Relaxed point defects in KAsO3 (P-1)

Each is one defect in a periodic cell, named by the atoms that it adds and removes. Nearby atoms may have rearranged, and its site needn't be the most stable one. Unless it was free, the lattice is the bulk crystal's, which may come from another functional.

O in place of one As atom (As17K18O55, charge +1, atomic moments summing to 1.7 μB), loosely relaxed in r2SCAN:
90
Lattice="-1.7736 6.9828 9.6151 -9.6632 -7.4153 -0.0027 1.618 -7.466 9.6292" pbc="T T T"
O -7.968 -7.04 1.112
K -7.371 -4.5 1.467
As -3.982 -3.144 1.707
K -1.503 -0.037 1.694
O -4.697 -4.478 2.387
O -3.807 -1.79 2.846
O -6.923 -7.921 3.523
O -0.519 0.653 4.166
O -7.95 -4.941 4.396
As -4.573 -1.453 4.433
K -5.25 -5.465 4.864
O -5.553 -2.693 4.91
K -8.265 -2.318 4.864
K -0.535 -2.067 4.852
K -2.995 1.786 4.875
As -9.101 -5.91 5.063
As -1.621 -5.776 5.072
O -7.491 -10.088 5.279
O -3.307 -0.93 5.36
O -5.21 -8.334 5.596
O -8.389 -7.086 6.209
O -10.139 -4.983 6.203
O -2.669 -4.847 6.192
O -6.43 -0.062 6.365
O -4.23 1.508 7.238
O -8.364 -13.046 7.337
O -0.998 -2.899 7.349
O -6.169 -5.751 7.377
O -8.536 -3.041 7.432
As -7.529 -6.618 7.697
As -0.058 -6.492 7.694
As -9.608 -4.256 7.749
As -2.083 -4.093 7.698
As -5.502 0.596 7.748
K -8.054 -10.5 8.034
K -2.429 -0.623 8.016
K -5.933 -3.177 8.13
K -9.983 -0.704 8.118
K -4.546 -8.138 8.18
O -5.545 -11.229 8.305
O -8.785 -5.649 8.506
O -1.292 -5.479 8.484
O -6.75 1.604 8.489
O -7.387 -7.973 8.634
O -3.386 -3.728 8.629
O -1.284 3.453 8.649
O -5.215 -0.67 8.757
O -3.425 -10.008 10.097
O -4.256 3.714 10.628
O -8.312 -11.313 10.699
O -6.305 -4.202 10.719
O -2.168 0.036 10.679
O -5.596 -7.158 10.847
O -0.858 -2.322 10.84
O -8.345 -2.391 10.853
K -8.508 -7.44 11.064
K -3.731 -4.76 11.137
O -5.265 -8.309 11.321
K -1.82 2.656 11.25
K -5.452 -0.129 11.359
As -7.627 -3.833 11.62
As -0.018 -3.71 11.588
As -2.107 -1.315 11.619
As -9.586 -1.402 11.664
O -6.232 -9.037 11.754
O -8.802 -4.949 11.938
O -1.074 -4.947 11.873
O -3.469 -2.178 11.949
O -10.937 -2.276 12.011
O -7.03 -3.114 13.146
O 0.495 -2.975 13.137
O -1.212 -0.84 13.093
O -3.98 -7.563 13.527
O -6.601 -7.105 13.78
O -4.45 0.346 13.764
O -4.165 -5.342 14.016
O -2.239 2.186 14.04
As -0.564 -2.046 14.247
As -8.06 -2.172 14.273
K -9.086 -5.822 14.514
K -4.434 -2.391 14.451
As -5.266 -6.55 14.581
O -1.763 -3.012 14.829
O -9.178 -8.641 15.208
O -6.161 -5.273 15.602
O -2.702 0.016 15.827
O -4.798 -3.29 16.982
As -5.88 -4.537 17.182
K -2.169 -3.378 17.591
O -1.674 -0.846 18.256
